Relaxed point defects in K2CuLi13Si4O16 (C2/m)

Each is one defect in a periodic cell, named by the atoms that it adds and removes. Nearby atoms may have rearranged, and its site needn't be the most stable one. Unless it was free, the lattice is the bulk crystal's, which may come from another functional.

Si in place of one O atom (Cu3K6Li39O47Si13, charge +2), loosely relaxed in r2SCAN:
108
Lattice="-7.6865 0 -7.8179 -7.711 0 7.8399 -7.6987 9.3942 0.011" pbc="T T T"
O -11.041 3.09 -6.418
Li -12.551 6.225 -6.195
O -8.547 1.385 -5.624
O -16.23 8.016 -5.628
Li -14.393 7.757 -5.205
Li -9.33 3.12 -5.056
Si -16.941 9.387 -5.064
Li -6.774 1.675 -5.046
O -5.857 0.033 -4.76
O -13.223 3.113 -4.729
O -13.585 6.26 -4.436
Cu -11.539 3.106 -3.947
Li -11.526 6.287 -3.912
Cu -4.602 0.947 -3.408
O -9.495 6.256 -3.395
O -17.017 9.379 -3.426
O -9.865 3.111 -3.13
Li -14.527 9.309 -3.093
Li -13.73 3.163 -2.774
Si -6.161 3.185 -2.772
Si -13.813 6.259 -2.817
Li -8.788 1.614 -2.694
Li -8.76 4.678 -2.701
Li -16.422 4.769 -2.603
Li -16.471 7.758 -2.649
O -6.908 1.767 -2.367
O -6.907 4.54 -2.259
O -14.54 4.884 -2.285
O -14.608 7.606 -2.29
O -19.984 9.382 -2.229
O -12.326 6.297 -2.113
O -4.706 3.134 -1.989
Li -18.172 9.378 -1.705
O -4.273 0.046 -1.632
Si -2.65 0.021 -1.638
O -12.11 3.147 -1.563
Si -10.494 3.134 -1.574
Li -10.512 6.259 -1.625
Si -18.185 6.28 -1.478
Li -12.749 1.505 -1.055
Li -12.797 7.847 -1.092
Li -12.772 4.772 -1.006
Li -20.397 7.911 -0.959
O -9.777 8.049 -0.962
Li -5.142 1.573 -0.948
O -9.926 1.734 -0.899
O -9.857 4.486 -0.914
Li -5.13 4.673 -0.94
O -17.545 4.928 -0.819
O -17.609 7.679 -0.821
K -15.294 0.024 0.044
K -7.762 3.093 -0.002
K -15.34 3.185 0.034
K -15.368 6.247 0.008
K -7.65 6.247 -0.029
K -15.461 9.338 -0.021
Li -10.761 1.576 0.775
O -13.176 7.627 0.837
O -12.839 1.388 0.898
Li -2.548 1.508 0.934
O -5.651 1.732 0.898
O -5.604 4.491 0.881
Li -10.217 4.702 0.903
O -13.169 4.87 0.874
Li -10.266 7.899 0.924
O -20.763 8.048 0.932
Li -18.009 4.736 1.016
Li -17.976 7.784 1.103
Si -4.97 3.118 1.501
Si -12.546 6.253 1.492
O -10.927 6.272 1.464
Li -12.582 9.391 1.52
Si -20.342 9.385 1.738
Li -12.576 3.198 1.75
O -18.654 9.342 2.015
O -3.08 0 2.103
O -18.436 6.246 2.122
O -8.534 4.405 2.241
O -16.224 4.833 2.326
O -16.129 7.541 2.297
O -8.972 1.538 2.642
Li -14.235 7.702 2.561
Li -6.631 1.64 2.702
Li -6.667 4.671 2.697
Li -14.348 4.759 2.715
Si -9.545 3.26 2.842
Si -16.952 6.216 2.834
Li -9.326 6.28 2.767
O -13.156 6.261 3.069
Li -15.896 9.133 3.232
Si -10.459 0.887 3.361
O -13.917 9.363 3.398
O -13.573 3.204 3.455
Cu -11.517 6.223 3.923
Li -11.538 9.371 3.857
Li -11.571 3.296 4.148
O -9.552 3.266 4.497
O -17.319 9.389 4.616
O -9.871 6.285 4.771
Si -13.845 9.381 5.043
Li -13.748 6.283 5.061
Li -8.625 1.763 5.268
Li -16.382 7.708 5.269
O -6.809 1.382 5.601
O -14.543 8.021 5.634
Li -10.542 3.168 6.348
O -12.12 6.256 6.318
O -9.762 1.384 6.868

Si in place of one O atom (Cu3K6Li39O47Si13, charge +4), loosely relaxed in r2SCAN:
108
Lattice="-7.6865 0 -7.8179 -7.711 0 7.8399 -7.6987 9.3942 0.011" pbc="T T T"
O -10.975 3.123 -6.493
Li -12.56 6.283 -6.207
O -16.16 8.031 -5.528
O -8.477 1.384 -5.371
Li -6.548 1.628 -5.155
Li -9.36 3.125 -5.041
Li -14.321 7.862 -5.049
Si -16.937 9.362 -4.969
O -5.399 0.027 -4.789
O -13.129 3.154 -4.721
O -13.573 6.259 -4.469
Li -11.554 6.19 -3.931
Cu -11.484 9.257 -3.882
Cu -11.52 2.989 -3.849
O -9.51 6.26 -3.37
O -17.192 9.323 -3.356
Li -8.549 1.552 -3.111
O -9.886 2.931 -2.962
Si -13.81 6.255 -2.854
Si -6.036 3.103 -2.758
Li -13.859 3.153 -2.846
Li -13.748 9.391 -2.834
Li -8.745 4.679 -2.671
Li -16.393 7.755 -2.681
Li -16.473 4.602 -2.589
O -6.838 4.498 -2.412
O -6.83 1.735 -2.301
O -14.563 4.882 -2.329
O -14.523 7.642 -2.342
O -12.315 6.239 -2.149
O -20.001 9.38 -2.143
O -4.633 3.093 -1.888
Li -10.503 6.285 -1.652
Li -18.182 9.244 -1.714
O -4.369 0.002 -1.605
Si -10.482 3.17 -1.452
Si -18.129 6.23 -1.509
Si -10.446 9.379 -1.499
O -12.085 3.112 -1.307
Li -12.903 1.453 -1.143
Li -12.851 4.801 -1.093
Li -5.07 4.7 -0.963
Li -12.732 7.745 -1.047
Li -20.411 7.878 -1.02
O -2.148 1.365 -0.855
Li -5.151 1.532 -0.93
O -9.791 4.523 -0.912
O -17.53 7.611 -0.853
O -9.851 8.008 -0.852
O -17.539 4.867 -0.813
O -9.937 1.836 -0.483
K -15.229 9.256 -0.201
K -7.576 3.185 -0.146
K -15.356 6.198 0.031
K -7.583 6.326 0.001
K -23.079 9.383 0.029
K -15.474 3.158 0.198
Li -12.532 3.098 0.603
O -13.245 1.384 0.79
Li -10.168 4.837 0.847
O -13.055 4.864 0.816
O -13.193 7.614 0.844
O -20.746 8.048 0.838
O -5.58 1.75 0.927
O -5.545 4.517 0.877
Li -2.598 1.444 1.024
Li -17.97 7.766 0.993
Li -10.234 7.877 1.013
Si -10.115 1.641 1.129
Li -17.996 4.819 1.053
O -10.915 0.25 1.38
Si -12.628 0.055 1.475
Si -4.906 3.146 1.495
Si -12.559 6.272 1.495
O -10.934 6.274 1.589
Li -12.555 9.332 1.596
O -10.83 3.037 1.805
O -8.543 4.456 2.127
O -18.461 6.304 2.133
O -10.726 9.379 2.113
O -16.194 7.585 2.307
O -16.266 4.847 2.383
Li -12.28 4.163 2.641
Li -6.605 4.705 2.636
Li -14.319 7.722 2.647
Li -6.334 1.539 2.733
Si -9.306 3.174 2.675
Li -9.273 6.328 2.848
Si -16.985 6.249 2.859
O -13.171 6.138 3.064
Li -16.731 9.132 3.126
Li -14.536 4.702 3.166
O -13.604 9.292 3.364
O -13.43 3.089 3.488
Li -11.53 9.309 3.889
Cu -11.512 6.235 3.953
O -9.463 2.979 4.233
Li -11.262 2.427 4.597
O -9.812 6.19 4.747
O -9.819 0.002 4.763
Si -13.812 9.333 4.983
Li -13.725 6.281 5.067
Li -8.722 1.58 5.306
Li -16.422 7.755 5.291
O -6.847 1.348 5.435
O -14.554 7.993 5.56
O -12.068 6.254 6.261
Li -10.728 3.145 7.011

Si in place of one O atom (Cu3K6Li39O47Si13, charge -2), loosely relaxed in r2SCAN:
108
Lattice="-7.6865 0 -7.8179 -7.711 0 7.8399 -7.6987 9.3942 0.011" pbc="T T T"
O -11.058 3.131 -6.567
Li -12.586 6.257 -6.169
O -10.758 6.259 -5.702
O -8.518 1.34 -5.611
O -16.228 8.008 -5.522
Li -6.54 1.607 -5.239
Li -14.344 7.853 -5.139
Si -16.95 9.39 -5.013
O -13.236 9.376 -4.769
O -13.172 3.131 -4.717
Li -8.634 3.13 -4.727
O -13.549 6.286 -4.425
O -6.72 3.131 -4.185
Cu -11.509 3.13 -3.897
Li -11.495 6.384 -3.9
O -9.471 0.016 -3.406
O -9.469 6.245 -3.405
Li -14.282 3.13 -3.014
O -9.876 3.131 -3.034
Li -5.999 0.02 -2.888
Si -13.767 6.334 -2.812
Li -16.321 4.821 -2.672
Li -16.423 7.805 -2.728
Li -8.717 1.546 -2.582
Si -6.256 3.131 -2.628
Li -8.718 4.716 -2.582
O -14.543 7.687 -2.316
O -14.478 4.982 -2.229
O -12.27 6.346 -2.126
O -19.97 9.31 -2.117
O -6.888 1.707 -2.034
O -6.888 4.556 -2.034
O -4.752 3.131 -1.876
O -4.415 0.035 -1.706
Si -2.798 0.031 -1.658
Si -18.193 6.229 -1.643
Li -10.487 6.289 -1.564
Li -18.186 9.366 -1.554
Si -10.446 3.131 -1.445
O -12.06 3.131 -1.27
Li -12.825 1.445 -1.102
Li -12.825 4.816 -1.102
Li -5.246 1.519 -0.976
Li -5.244 4.745 -0.978
Li -20.43 7.812 -0.985
Li -12.743 7.841 -0.995
O -2.231 1.409 -0.923
O -17.632 4.851 -0.901
O -17.625 7.583 -0.884
O -9.917 8.073 -0.896
O -9.817 1.74 -0.846
O -9.818 4.522 -0.845
Li -3.215 3.131 -0.652
K -15.481 3.13 -0.166
K -15.427 6.325 -0.019
K -7.724 9.331 -0.029
K -7.732 0.007 0.051
K -7.728 3.132 0.076
K -7.73 6.256 0.055
O -13.304 1.265 0.748
Li -12.589 3.132 0.664
O -13.308 4.997 0.747
O -5.597 1.737 0.913
O -5.597 4.526 0.912
O -13.232 7.703 0.86
O -20.925 7.953 0.868
Li -18.059 7.727 0.969
Li -10.358 7.926 0.956
Li -2.519 1.503 1.067
Li -10.227 1.586 1.052
Li -10.228 4.678 1.053
Li -17.918 4.758 1.089
Si -4.97 3.131 1.504
Si -12.64 6.299 1.516
O -11.016 6.312 1.458
O -18.71 9.347 1.47
Si -20.334 9.358 1.528
Li -4.9 0.005 1.646
O -3.072 0.002 2.114
O -8.482 1.729 2.203
O -8.483 4.532 2.204
O -16.23 4.92 2.228
O -16.241 7.647 2.307
Li -14.256 4.653 2.598
Li -6.647 1.527 2.658
Si -11.34 3.132 2.737
Li -6.647 4.735 2.659
Li -14.359 7.806 2.687
Li -9.46 0.006 2.817
Si -16.963 6.265 2.816
Li -9.469 6.251 2.822
Si -9.099 3.13 2.92
O -13.256 6.279 3.058
O -13.563 9.37 3.404
Cu -11.606 1.179 3.769
Cu -11.648 5.074 3.771
Li -11.507 9.274 3.927
O -8.563 3.13 4.485
O -9.824 0 4.689
O -9.807 6.261 4.692
Li -10.752 3.136 5.039
Li -13.722 6.244 4.952
Si -13.78 9.321 5.017
Li -8.64 1.44 5.15
Li -16.442 7.852 5.107
O -14.56 7.97 5.511
O -6.794 1.278 5.589
O -12.124 6.222 6.115

Si in place of one O atom (Cu3K6Li39O47Si13, charge -4), loosely relaxed in r2SCAN:
108
Lattice="-7.6865 0 -7.8179 -7.711 0 7.8399 -7.6987 9.3942 0.011" pbc="T T T"
O -11.121 3.136 -6.909
Li -12.591 6.25 -6.143
O -10.747 6.269 -5.695
O -8.503 1.339 -5.638
O -16.236 8.01 -5.524
Li -6.57 1.632 -5.247
Li -14.358 7.85 -5.15
Si -9.245 0.011 -5.025
O -5.603 -0.001 -4.79
Li -8.631 3.133 -4.688
O -13.607 6.299 -4.413
Cu -11.173 3.132 -4.234
O -6.733 3.131 -4.142
Li -11.536 0.392 -3.932
Li -11.555 5.866 -3.948
O -9.406 0.07 -3.401
O -9.407 6.189 -3.402
Li -14.382 3.132 -3.115
O -9.679 3.13 -2.94
Li -6.021 0.025 -2.845
Si -13.782 6.334 -2.803
Li -16.352 4.833 -2.653
Li -16.415 7.835 -2.735
Si -6.21 3.13 -2.597
Li -8.639 1.568 -2.528
Li -8.633 4.692 -2.532
O -14.533 7.7 -2.287
O -14.518 5.001 -2.201
O -12.272 6.305 -2.144
O -19.96 9.352 -2.126
O -6.818 1.709 -1.974
O -6.815 4.55 -1.974
O -4.682 3.131 -1.936
O -4.378 0.05 -1.789
Si -10.458 9.391 -1.688
Li -10.467 0.002 -1.597
Si -18.172 6.27 -1.646
Li -10.466 6.262 -1.619
Si -10.362 3.131 -1.426
O -11.976 3.133 -1.239
Li -12.833 1.491 -1.135
Li -12.835 4.774 -1.139
O -2.181 1.358 -0.963
Li -20.424 7.833 -0.98
Li -12.66 7.837 -1.006
Li -5.105 1.571 -0.851
O -17.559 4.912 -0.934
O -17.608 7.63 -0.893
O -9.963 8.031 -0.889
O -9.766 1.727 -0.8
O -9.764 4.536 -0.801
Li -5.116 4.679 -0.834
K -15.562 3.13 -0.114
K -15.426 6.34 -0.014
K -7.749 9.315 -0.031
K -7.673 0.033 0.064
K -7.67 6.221 0.055
K -7.604 3.126 0.196
Li -12.579 3.134 0.627
O -13.325 1.273 0.731
O -13.311 4.995 0.731
O -13.229 7.698 0.852
O -20.957 7.965 0.873
Li -2.636 1.528 1.042
O -5.523 1.68 1.015
O -5.534 4.574 1.022
Li -18.036 7.74 0.984
Li -10.351 7.919 0.978
Li -10.235 1.571 1.051
Li -18.015 4.729 1.075
Li -10.232 4.684 1.055
Si -12.652 6.292 1.516
O -11.033 6.312 1.478
O -18.747 9.339 1.474
Si -20.366 9.37 1.526
Li -4.903 0.012 1.693
Si -4.924 3.129 1.805
O -10.761 9.389 2.14
O -8.606 1.694 2.206
O -8.607 4.561 2.208
O -16.21 4.921 2.204
O -16.242 7.644 2.308
Li -6.74 1.475 2.576
Li -14.254 4.634 2.607
Li -6.739 4.777 2.579
Si -11.397 3.122 2.704
Li -14.366 7.8 2.691
Li -9.538 0.018 2.833
Si -16.955 6.251 2.814
Li -9.501 6.265 2.817
Si -9.144 3.126 2.913
O -6.203 3.124 2.972
O -13.288 6.266 3.052
O -13.616 9.353 3.421
Cu -11.803 1.228 3.807
Cu -11.653 5.072 3.76
O -8.728 3.128 4.521
O -9.819 6.306 4.675
O -17.42 9.333 4.703
Li -10.705 3.111 4.936
Li -13.674 6.218 5.001
Si -13.783 9.322 5.031
Li -16.381 7.808 5.063
Li -8.636 1.426 5.162
O -6.817 1.262 5.625
O -14.52 7.951 5.557
O -12.101 6.229 6.167
Li -10.836 3.14 7.032

Si in place of one O atom (Cu3K6Li39O47Si13, charge +3, atomic moments summing to 0.5 μB), loosely relaxed in r2SCAN:
108
Lattice="-7.6865 0 -7.8179 -7.711 0 7.8399 -7.6987 9.3942 0.011" pbc="T T T"
O -10.945 3.13 -6.463
Li -12.555 6.305 -6.219
O -16.202 8.019 -5.494
O -8.498 1.373 -5.344
Li -6.541 1.652 -5.108
Li -9.386 3.115 -5.058
Li -14.331 7.833 -5.089
Si -16.97 9.359 -4.948
O -5.363 0.026 -4.804
O -13.127 3.144 -4.724
O -13.542 6.251 -4.454
Li -11.546 6.194 -3.916
Li -19.216 9.376 -3.881
Cu -11.542 3.018 -3.813
O -9.53 6.218 -3.362
O -17.24 9.338 -3.337
Li -8.576 1.561 -3.095
O -9.905 2.958 -2.955
Li -13.946 3.149 -2.896
Li -13.674 9.372 -2.883
Si -6.008 3.136 -2.775
Si -13.805 6.241 -2.843
Li -8.722 4.639 -2.702
Li -16.4 7.789 -2.668
Li -16.51 4.661 -2.589
O -6.815 1.754 -2.396
O -6.822 4.506 -2.398
O -14.523 7.631 -2.353
O -14.579 4.879 -2.318
O -12.363 0.01 -2.173
O -12.322 6.199 -2.115
O -4.629 3.109 -1.871
O -12.091 9.391 -1.663
Li -10.499 6.213 -1.63
Li -18.214 9.293 -1.644
Si -10.474 9.368 -1.552
Si -18.137 6.281 -1.478
Si -10.451 3.139 -1.407
O -12.054 3.098 -1.217
Li -12.952 1.48 -1.117
Li -5.068 4.718 -0.958
Li -12.865 4.758 -1.039
Li -12.666 7.729 -1.04
Li -20.503 7.895 -1.02
O -2.207 1.35 -0.873
Li -5.093 1.541 -0.947
O -9.749 4.497 -0.876
O -9.923 7.991 -0.87
O -17.547 4.909 -0.8
O -17.509 7.642 -0.82
O -9.862 1.782 -0.562
K -15.147 9.27 -0.276
K -7.551 3.155 -0.132
K -15.355 6.22 0.034
K -7.624 6.303 0.002
K -7.791 9.365 0.006
K -15.499 3.13 0.139
Li -12.486 3.025 0.705
O -13.423 1.391 0.806
O -13.142 7.589 0.839
O -20.959 8.04 0.84
O -5.524 1.751 0.907
O -5.517 4.517 0.882
Li -10.039 4.724 0.929
O -13.136 4.813 0.924
Li -2.675 1.424 0.999
Li -10.303 7.831 1.026
O -11.105 0.197 1.135
Si -9.966 1.401 1.081
Li -17.994 4.827 1.051
Li -17.884 7.827 1.053
Si -12.744 0.053 1.419
Si -4.878 3.147 1.503
Si -12.565 6.235 1.523
O -10.944 6.155 1.589
Li -12.599 9.35 1.639
O -10.566 2.852 1.804
O -18.445 6.315 2.13
O -10.763 9.367 2.132
O -8.528 4.543 2.216
O -16.251 4.837 2.378
O -16.167 7.566 2.352
Li -6.503 1.619 2.645
Li -6.599 4.715 2.623
Li -11.949 4.126 2.695
Li -14.314 7.73 2.659
Si -9.075 3.126 2.798
Li -14.384 4.664 2.859
Si -16.973 6.235 2.871
Li -9.277 6.293 2.882
O -13.174 6.222 3.093
Li -16.407 9.244 3.134
O -13.769 9.371 3.358
O -13.275 3.129 3.491
Cu -19.075 9.282 3.801
Cu -11.538 6.363 3.994
O -9.583 3.107 4.329
Li -11.347 2.457 4.497
O -17.479 9.386 4.744
O -9.84 6.256 4.774
Li -13.787 6.273 5.032
Si -13.888 9.378 4.991
Li -8.792 1.637 5.29
Li -16.464 7.74 5.26
O -6.909 1.376 5.504
O -14.601 8.011 5.551
O -12.077 6.296 6.303
Li -10.696 3.173 6.906

Si in place of one O atom (Cu3K6Li39O47Si13, charge +1, atomic moments summing to 0.5 μB), loosely relaxed in r2SCAN:
108
Lattice="-7.6865 0 -7.8179 -7.711 0 7.8399 -7.6987 9.3942 0.011" pbc="T T T"
O -11.084 3.109 -6.378
Li -12.569 6.229 -6.188
O -16.208 8.091 -5.656
O -8.583 1.432 -5.638
Li -14.393 7.782 -5.203
Si -9.236 0.041 -5.053
Li -6.787 1.674 -5.11
Li -9.388 3.13 -5.058
O -5.853 0.051 -4.761
O -13.583 6.284 -4.414
Cu -11.608 3.055 -3.951
Li -11.52 6.268 -3.908
Cu -4.502 0.708 -3.466
O -9.51 6.242 -3.401
O -16.907 9.39 -3.406
O -9.921 3.131 -3.136
Li -14.589 9.383 -3.072
Li -13.775 3.187 -2.772
Si -13.794 6.311 -2.793
Li -8.817 1.653 -2.652
Si -6.204 3.165 -2.736
Li -8.765 4.675 -2.689
Li -16.443 7.788 -2.578
Li -16.393 4.85 -2.543
O -6.968 1.785 -2.272
O -6.911 4.552 -2.254
O -14.583 7.656 -2.266
O -19.917 9.308 -2.303
O -14.523 4.948 -2.242
O -12.305 6.342 -2.098
O -4.718 3.104 -2.008
Li -10.454 0.037 -1.731
Si -2.593 0.039 -1.661
O -4.219 0.047 -1.641
Si -10.53 3.169 -1.578
Si -18.235 6.336 -1.558
Li -10.495 6.302 -1.632
O -12.143 3.194 -1.538
Li -12.712 1.504 -1.073
Li -5.17 1.55 -0.97
Li -5.132 4.658 -0.959
Li -12.787 4.823 -0.981
Li -20.407 7.919 -0.967
Li -12.799 7.892 -1.044
O -9.727 8.065 -0.974
O -9.966 1.766 -0.913
O -9.868 4.514 -0.921
O -17.573 4.972 -0.911
O -17.641 7.704 -0.83
K -7.591 6.268 -0.077
K -15.274 0.043 0.027
K -15.357 3.2 0.034
K -15.394 6.271 0.012
K -7.856 3.082 0.141
K -15.45 9.356 0.097
Li -10.597 1.536 0.814
O -12.895 1.419 0.905
Li -2.614 1.513 0.945
O -5.662 1.742 0.881
O -5.633 4.502 0.885
Li -18.071 4.738 0.94
O -13.174 4.944 0.907
Li -10.18 4.853 0.865
O -13.227 7.681 0.877
Li -10.247 7.991 0.904
O -20.796 8.064 0.924
Li -17.988 7.78 1.1
O -10.934 6.394 1.432
Si -5.021 3.118 1.515
Si -12.549 6.334 1.529
Si -12.649 0.013 1.706
Li -4.951 0.083 1.75
Li -12.617 3.254 1.73
O -18.689 9.341 1.977
O -18.443 6.22 2.11
O -8.638 4.623 2.235
O -10.795 9.371 2.216
O -16.23 4.792 2.328
O -16.112 7.467 2.297
O -8.832 1.194 2.419
Li -14.24 7.679 2.598
Li -6.87 1.647 2.726
Li -6.731 4.706 2.718
Li -14.335 4.792 2.767
Si -16.962 6.172 2.827
Li -9.359 6.459 2.771
O -5.624 3.108 3.087
Si -9.762 3.754 3.087
O -13.04 6.327 3.135
Si -10.269 0.978 3.232
Li -15.884 9.032 3.234
O -13.942 9.36 3.373
O -13.66 3.157 3.476
Cu -11.351 5.259 3.602
Li -11.365 8.533 3.947
Li -11.784 2.965 4.058
O -9.189 3.197 4.522
O -9.557 0.033 4.61
O -9.968 6.452 4.703
Li -13.613 6.301 5.018
Si -13.786 9.372 5.001
Li -8.515 1.683 5.293
Li -16.35 7.701 5.254
O -6.707 1.365 5.624
O -14.51 8.024 5.608
Li -10.51 3.181 6.219
O -12.16 6.266 6.299
O -9.736 1.398 6.88

Si in place of one O atom (Cu3K6Li39O47Si13, charge -1, atomic moments summing to 0.6 μB), loosely relaxed in r2SCAN:
108
Lattice="-7.6865 0 -7.8179 -7.711 0 7.8399 -7.6987 9.3942 0.011" pbc="T T T"
O -11.057 3.13 -6.54
Li -12.579 6.265 -6.183
O -10.757 6.266 -5.708
O -8.52 1.339 -5.598
O -16.219 8.012 -5.517
Li -6.567 1.572 -5.223
Li -14.336 7.856 -5.126
Si -16.956 9.386 -5.008
O -13.204 9.378 -4.751
O -13.192 3.133 -4.716
Li -8.631 3.13 -4.72
O -13.55 6.28 -4.429
Cu -11.528 3.132 -3.888
Li -11.509 6.376 -3.905
O -9.486 0.004 -3.401
O -9.485 6.256 -3.399
Li -14.315 3.13 -3.033
O -9.888 3.13 -3.033
Li -5.994 0.004 -2.88
Si -13.78 6.313 -2.818
Si -6.251 3.13 -2.655
Li -16.343 4.824 -2.669
Li -16.449 7.787 -2.73
Li -8.727 1.533 -2.585
Li -8.728 4.727 -2.584
O -14.565 7.66 -2.32
O -14.5 4.953 -2.248
O -6.892 1.709 -2.072
O -6.891 4.552 -2.073
O -12.288 6.324 -2.12
O -19.988 9.33 -2.112
O -4.75 3.129 -1.9
O -4.445 0.025 -1.657
Si -2.832 0.041 -1.646
Si -18.224 6.221 -1.63
Li -10.491 6.289 -1.582
Li -18.191 9.366 -1.572
Si -10.434 3.13 -1.442
O -12.039 3.129 -1.211
Li -12.83 1.459 -1.098
Li -12.829 4.801 -1.095
Li -5.261 1.53 -0.983
Li -5.257 4.733 -0.987
Li -20.439 7.837 -0.983
Li -12.756 7.813 -0.989
O -2.252 1.433 -0.945
O -17.653 4.828 -0.922
O -17.617 7.566 -0.898
O -9.905 8.091 -0.916
O -9.802 1.742 -0.838
O -9.802 4.519 -0.838
Li -3.261 3.129 -0.614
K -15.508 3.131 -0.108
K -7.695 3.132 0.036
K -15.421 6.298 -0.011
K -7.693 6.278 0.006
K -15.394 9.378 0.013
K -7.718 9.356 -0.023
Li -12.607 3.128 0.68
O -13.266 1.294 0.787
O -13.268 4.964 0.79
O -5.593 1.74 0.908
O -5.59 4.525 0.906
O -13.23 7.677 0.862
Li -10.347 7.926 0.944
O -20.919 7.975 0.87
Li -10.173 1.545 1.04
Li -10.171 4.721 1.038
Li -18.049 7.729 0.962
Li -2.528 1.503 1.079
Li -17.927 4.758 1.101
Si -4.973 3.132 1.51
Si -12.621 6.296 1.532
O -10.995 6.307 1.482
Si -20.318 9.359 1.543
O -18.691 9.353 1.497
Li -12.592 9.391 1.64
O -10.769 9.389 2.118
O -8.477 1.731 2.171
O -8.474 4.534 2.171
O -16.231 4.922 2.243
O -16.232 7.644 2.315
Li -6.629 1.515 2.624
Li -14.28 4.687 2.616
Li -6.628 4.75 2.625
Li -14.348 7.799 2.699
Si -9.071 3.134 2.847
Si -16.968 6.269 2.823
Li -9.437 6.3 2.803
Li -17.122 9.353 2.809
Si -11.356 3.138 2.875
O -13.218 6.277 3.08
O -13.565 9.376 3.396
O -14.363 3.13 3.611
Cu -11.512 1.132 3.742
Cu -11.552 5.128 3.768
Li -11.523 9.28 3.92
O -8.696 3.132 4.45
O -9.916 0.036 4.662
O -9.891 6.229 4.667
Li -13.722 6.259 4.958
Si -13.794 9.342 5.008
Li -16.47 7.871 5.105
Li -8.664 1.44 5.151
Li -10.639 3.138 5.15
O -14.582 7.996 5.504
O -6.817 1.306 5.568
O -12.152 6.23 6.152

Si in place of one Cu atom (Cu2K6Li39O48Si13, charge +3), loosely relaxed in r2SCAN:
108
Lattice="-7.6865 0 -7.8179 -7.711 0 7.8399 -7.6987 9.3942 0.011" pbc="T T T"
Li -12.567 6.352 -6.189
O -10.764 6.265 -5.675
O -8.529 1.36 -5.469
O -11.061 3.154 -5.535
O -16.217 8.012 -5.498
Li -6.633 1.537 -5.116
Li -14.338 7.894 -5.122
Li -8.917 3.13 -4.963
Si -16.972 9.359 -4.967
O -5.502 0.056 -4.757
O -13.11 3.129 -4.493
O -13.552 6.306 -4.433
Si -11.542 3.146 -3.897
Li -11.544 6.662 -3.901
O -9.531 6.306 -3.363
O -17.232 9.346 -3.353
O -9.972 3.129 -3.303
Li -14.168 3.13 -2.835
Si -6.124 3.129 -2.793
Si -13.811 6.294 -2.82
Li -13.745 9.393 -2.764
Li -8.647 1.424 -2.723
Li -16.45 4.724 -2.679
Li -8.647 4.834 -2.71
Li -16.446 7.756 -2.665
O -6.884 1.767 -2.26
O -12.022 3.155 -2.259
O -6.879 4.493 -2.255
O -14.555 4.9 -2.327
O -14.566 7.642 -2.288
O -4.633 3.129 -2.098
O -12.319 6.264 -2.122
O -20.018 9.389 -2.106
Si -10.424 3.136 -1.63
Li -10.516 6.352 -1.61
Li -18.215 9.301 -1.6
O -4.427 0 -1.506
Si -2.803 0.032 -1.494
Si -18.201 6.226 -1.465
Li -12.802 1.467 -1.054
Li -12.815 4.78 -1.07
Li -5.043 1.63 -0.974
O -9.991 1.772 -0.959
O -9.961 4.493 -0.96
Li -5.065 4.63 -0.977
Li -12.787 7.767 -0.969
Li -20.485 7.885 -0.955
O -2.238 1.415 -0.789
O -17.631 4.843 -0.763
O -17.562 7.594 -0.832
O -9.863 8.059 -0.846
K -15.398 0.026 0.023
K -15.397 3.127 0.022
K -7.697 3.122 0.011
K -15.397 6.231 0.022
K -7.7 6.344 0.011
K -15.396 9.303 0.02
O -13.161 1.415 0.812
O -13.162 4.843 0.806
O -13.231 7.594 0.876
O -20.931 8.059 0.89
Li -10.352 1.63 0.996
O -5.405 1.771 0.981
O -5.434 4.492 0.982
Li -10.332 4.631 0.999
Li -18.006 7.768 1.013
Li -10.31 7.885 1
Li -2.598 1.468 1.078
Li -17.98 4.782 1.113
Si -12.594 0.032 1.516
O -10.97 0.002 1.527
Si -12.592 6.225 1.509
O -10.969 6.255 1.523
Li -12.579 9.3 1.644
Li -12.606 3.131 1.684
Si -4.973 3.135 1.653
O -10.763 3.129 2.119
O -10.776 9.389 2.151
O -8.512 1.767 2.281
O -8.517 4.493 2.277
O -16.229 7.642 2.331
O -16.239 4.9 2.369
Li -6.748 1.423 2.741
Li -14.344 4.724 2.722
Li -6.75 4.835 2.732
Li -14.349 7.756 2.709
Si -9.273 3.129 2.814
Li -9.352 6.26 2.796
Li -17.05 9.393 2.807
Si -16.984 6.294 2.864
O -13.21 6.201 3.077
O -13.649 3.131 3.423
O -13.563 9.346 3.398
Cu -11.553 0.128 3.932
Li -11.554 3.136 3.931
Cu -11.555 6.138 3.932
Li -11.554 9.007 3.932
O -9.458 3.131 4.438
O -9.894 0.057 4.78
O -9.899 6.202 4.784
Si -13.822 9.359 5.012
Li -8.763 1.537 5.136
Li -13.757 6.26 5.067
Li -16.456 7.895 5.166
O -6.867 1.36 5.493
O -14.578 8.012 5.543
Li -10.502 3.131 6.177
O -12.138 6.255 6.339
